Relaxed structures: Cmcm MgTi2O5(110) on P21/c TaON(100)

1 cell of MgTi2O5(110) on 2 of TaON(100), with [1-10] along [001]; the film is strained by +0.9% and −0.5% in the plane and +0.1% along its normal. The learned potential PET-MAD placed the film on the substrate, for up to three pairs of terminations. DFT then relaxed up to 6 Å on each side of the interface, with the rest of the substrate held and the rest of the film rigid, and the same atoms of each slab alone.

The interface (12 Mg, 32 N, 92 O, 32 Ta and 24 Ti atoms), relaxed in r2SCAN+rVV10:
192
Lattice="0 5.1739 0 -10.0627 0 0 0 0 53.76" pbc="T T F"
O -8.894 0.209 7.122
O -3.862 0.209 7.122
O -8.714 2.797 7.121
O -3.683 2.797 7.121
Ta -7.905 1.401 8.264
Ta -2.874 1.401 8.264
Ta -9.705 3.987 8.267
Ta -4.674 3.987 8.267
N -6.296 0.172 8.854
N -1.264 0.172 8.854
N -6.283 2.757 8.857
N -1.252 2.757 8.857
N -8.768 0.059 9.608
N -3.737 0.059 9.608
N -8.843 2.645 9.609
N -3.812 2.645 9.609
Ta -5.309 1.399 10.223
Ta -0.277 1.399 10.223
Ta -7.27 3.986 10.221
Ta -2.238 3.986 10.221
O -6.667 2.288 11.349
O -1.636 2.288 11.349
O -5.911 4.875 11.348
O -0.88 4.875 11.348
O -9.205 1.373 12.002
O -4.174 1.373 12.002
O -8.403 3.96 12.001
O -3.372 3.96 12.001
Ta -7.772 2.242 13.106
Ta -2.74 2.242 13.106
Ta -9.838 4.829 13.106
Ta -4.807 4.829 13.106
N -6.321 0.995 13.837
N -1.29 0.995 13.837
N -6.257 3.582 13.837
N -1.226 3.582 13.837
N -8.773 0.886 14.396
N -3.742 0.886 14.396
N -8.837 3.473 14.396
N -3.805 3.473 14.396
Ta -5.256 2.226 15.127
Ta -0.225 2.226 15.127
Ta -7.322 4.813 15.127
Ta -2.291 4.813 15.127
O -5.895 0.496 16.252
O -0.864 0.496 16.252
O -6.683 3.083 16.252
O -1.652 3.083 16.252
O -9.199 2.208 16.869
O -4.168 2.208 16.869
O -8.411 4.795 16.869
O -3.379 4.795 16.869
Ta -9.838 0.478 17.994
Ta -4.807 0.478 17.994
Ta -7.772 3.065 17.994
Ta -2.74 3.065 17.994
N -6.321 1.818 18.725
N -1.29 1.818 18.725
N -6.257 4.405 18.725
N -1.226 4.405 18.725
N -8.773 1.709 19.284
N -3.742 1.709 19.284
N -8.837 4.296 19.284
N -3.805 4.296 19.284
Ta -7.322 0.463 20.015
Ta -2.291 0.463 20.015
Ta -5.256 3.049 20.015
Ta -0.225 3.049 20.015
O -5.889 1.305 21.138
O -0.867 1.324 21.137
O -6.695 3.889 21.122
O -1.651 3.928 21.14
O -8.433 0.429 21.753
O -3.393 0.449 21.757
O -9.205 3.02 21.752
O -4.169 3.029 21.787
Ta -9.823 1.292 22.884
Ta -4.792 1.292 22.908
Ta -7.787 3.88 22.866
Ta -2.778 3.936 22.887
N -6.292 0.018 23.53
N -1.337 2.651 23.541
N -1.24 0.089 23.601
N -6.313 2.611 23.568
N -8.8 2.56 24.181
N -8.807 5.12 24.199
N -3.777 5.164 24.211
N -3.777 2.582 24.281
Ta -0.294 3.838 24.793
Ta -5.333 3.857 24.848
Ta -7.271 1.282 24.91
Ta -2.248 1.387 24.989
O -5.877 0.252 25.915
O -0.907 2.39 25.98
O -1.443 4.925 26.04
O -6.343 2.804 26.138
O -8.277 1.04 26.568
O -3.199 1.457 26.972
Mg -5.064 0.506 27.613
O -3.815 4.192 27.668
Ti -1.996 5.138 27.871
Ti -8.521 0.111 28.023
O -8.728 3.454 27.986
O -0.264 0.519 28.263
O -6.611 4.696 28.435
Ti -3.361 2.684 28.557
O -1.642 3.453 28.552
Ti -6.96 2.982 28.666
O -5.285 2.042 28.841
Mg -0.063 2.385 28.866
O -2.503 1.034 29.375
O -8.207 1.402 29.355
O -3.464 3.08 30.537
O -7.079 3.149 30.563
O -0.256 2.169 30.878
Mg -5.252 2.017 30.972
Ti -2.115 1.434 31.21
Ti -8.45 1.455 31.24
O -6.643 0.716 31.586
O -3.919 0.685 31.629
O -8.916 4.975 31.761
O -1.635 4.994 31.823
Ti -7.073 4.245 32.145
Ti -3.449 4.2 32.122
O -5.285 3.454 32.428
Mg -0.262 3.666 32.352
O -8.414 2.587 32.761
O -2.13 2.607 32.753
O -7.174 4.42 34.058
O -3.395 4.404 34.065
O -0.24 3.547 34.392
Mg -5.265 3.339 34.468
Ti -8.455 2.778 34.681
Ti -2.07 2.787 34.681
O -6.658 2.015 34.995
O -3.889 1.983 34.953
O -8.931 1.149 35.311
O -1.636 1.185 35.353
Ti -7.132 0.382 35.625
Ti -3.456 0.38 35.624
Mg -0.262 4.998 35.837
O -5.285 4.787 35.913
O -8.414 3.919 36.246
O -2.13 3.94 36.238
O -7.174 0.579 37.543
O -3.395 0.563 37.55
O -0.24 4.88 37.877
Mg -5.265 4.672 37.953
Ti -8.455 4.111 38.166
Ti -2.07 4.12 38.166
O -3.889 3.316 38.438
O -6.658 3.348 38.48
O -8.931 2.482 38.796
O -1.636 2.518 38.838
Ti -7.132 1.715 39.11
Ti -3.456 1.712 39.109
Mg -0.262 1.157 39.322
O -5.285 0.946 39.399
O -8.414 0.078 39.731
O -2.13 0.099 39.723
O -7.174 1.912 41.028
O -3.395 1.896 41.035
Mg -5.265 0.831 41.438
O -0.24 1.039 41.362
Ti -8.455 0.27 41.651
Ti -2.07 0.279 41.651
O -3.884 4.649 41.888
O -6.657 4.657 41.896
O -8.921 3.826 42.286
O -1.621 3.826 42.282
Ti -7.114 3.029 42.533
Ti -3.427 3.033 42.527
Mg -0.24 2.463 42.833
O -5.278 2.268 42.862
O -8.386 1.431 43.225
O -2.149 1.429 43.223
O -3.457 3.312 44.449
O -7.089 3.314 44.455
Mg -5.272 2.126 44.91
O -0.239 2.396 44.861
Ti -8.446 1.672 45.249
Ti -2.096 1.668 45.248
O -3.867 0.85 45.438
O -6.676 0.855 45.453
O -8.916 0.092 45.965
O -1.632 0.096 45.981
Ti -7.091 4.292 45.965
Ti -3.46 4.289 45.961
Mg -0.245 3.865 46.229
O -5.271 3.773 46.402
O -8.344 2.938 46.639
O -2.202 2.937 46.632

The strained slab of Cmcm MgTi2O5(110) alone (12 Mg, 60 O and 24 Ti atoms), relaxed in r2SCAN+rVV10:
96
Lattice="0 5.1739 0 -10.0627 0 0 0 0 33.6" pbc="T T F"
O -7.238 1.563 7.055
O -3.303 1.566 7.056
O -0.241 0.727 7.295
Mg -5.271 0.635 7.458
Ti -8.491 0.205 7.727
Ti -2.05 0.205 7.73
O -6.664 4.407 7.705
O -3.878 4.406 7.698
O -8.897 3.643 8.255
O -1.646 3.647 8.265
Ti -7.129 2.831 8.434
Ti -3.418 2.831 8.432
O -5.27 2.104 8.824
Mg -0.24 2.367 8.794
O -8.495 1.184 9.235
O -2.05 1.188 9.239
O -7.175 3.066 10.457
O -3.373 3.072 10.461
Mg -5.276 2.026 10.85
O -0.237 2.222 10.836
Ti -8.465 1.457 11.168
Ti -2.088 1.464 11.168
O -6.655 0.657 11.375
O -3.892 0.664 11.384
O -8.92 5.011 11.79
O -1.63 5.024 11.797
Ti -7.101 4.204 12.012
Ti -3.446 4.206 12.014
O -5.275 3.46 12.338
Mg -0.252 3.671 12.261
O -8.403 2.593 12.67
O -2.119 2.613 12.663
O -7.163 4.426 13.967
O -3.385 4.41 13.975
O -0.229 3.553 14.301
Mg -5.255 3.345 14.378
Ti -8.445 2.784 14.59
Ti -2.059 2.793 14.591
O -6.648 2.021 14.905
O -3.879 1.989 14.863
O -8.921 1.155 15.22
O -1.626 1.191 15.262
Ti -7.121 0.388 15.535
Ti -3.446 0.386 15.534
Mg -0.252 5.004 15.746
O -5.275 4.793 15.823
O -2.119 3.946 16.148
O -8.403 3.925 16.155
O -7.163 0.585 17.452
O -3.385 0.569 17.46
O -0.229 4.886 17.787
Mg -5.255 4.678 17.863
Ti -8.445 4.117 18.076
Ti -2.059 4.126 18.076
O -3.879 3.322 18.348
O -6.648 3.354 18.39
O -8.921 2.488 18.706
O -1.626 2.524 18.747
Ti -7.121 1.721 19.02
Ti -3.446 1.718 19.019
Mg -0.252 1.163 19.232
O -5.275 0.952 19.308
O -8.403 0.084 19.641
O -2.119 0.105 19.633
O -7.163 1.918 20.937
O -3.385 1.902 20.945
Mg -5.255 0.837 21.348
O -0.229 1.045 21.272
Ti -8.445 0.276 21.561
Ti -2.059 0.284 21.561
O -6.646 4.663 21.806
O -3.874 4.655 21.797
O -8.91 3.832 22.196
O -1.611 3.832 22.192
Ti -7.104 3.035 22.443
Ti -3.416 3.039 22.437
Mg -0.23 2.469 22.742
O -5.268 2.274 22.772
O -8.376 1.437 23.135
O -2.138 1.435 23.133
O -7.079 3.32 24.364
O -3.447 3.318 24.359
Mg -5.262 2.132 24.82
O -0.229 2.402 24.771
Ti -8.436 1.678 25.159
Ti -2.086 1.674 25.158
O -3.857 0.856 25.348
O -6.666 0.861 25.363
O -8.905 0.098 25.875
O -1.621 0.102 25.89
Ti -7.081 4.298 25.875
Ti -3.45 4.295 25.871
Mg -0.235 3.87 26.138
O -5.261 3.779 26.311
O -8.334 2.944 26.549
O -2.191 2.943 26.542
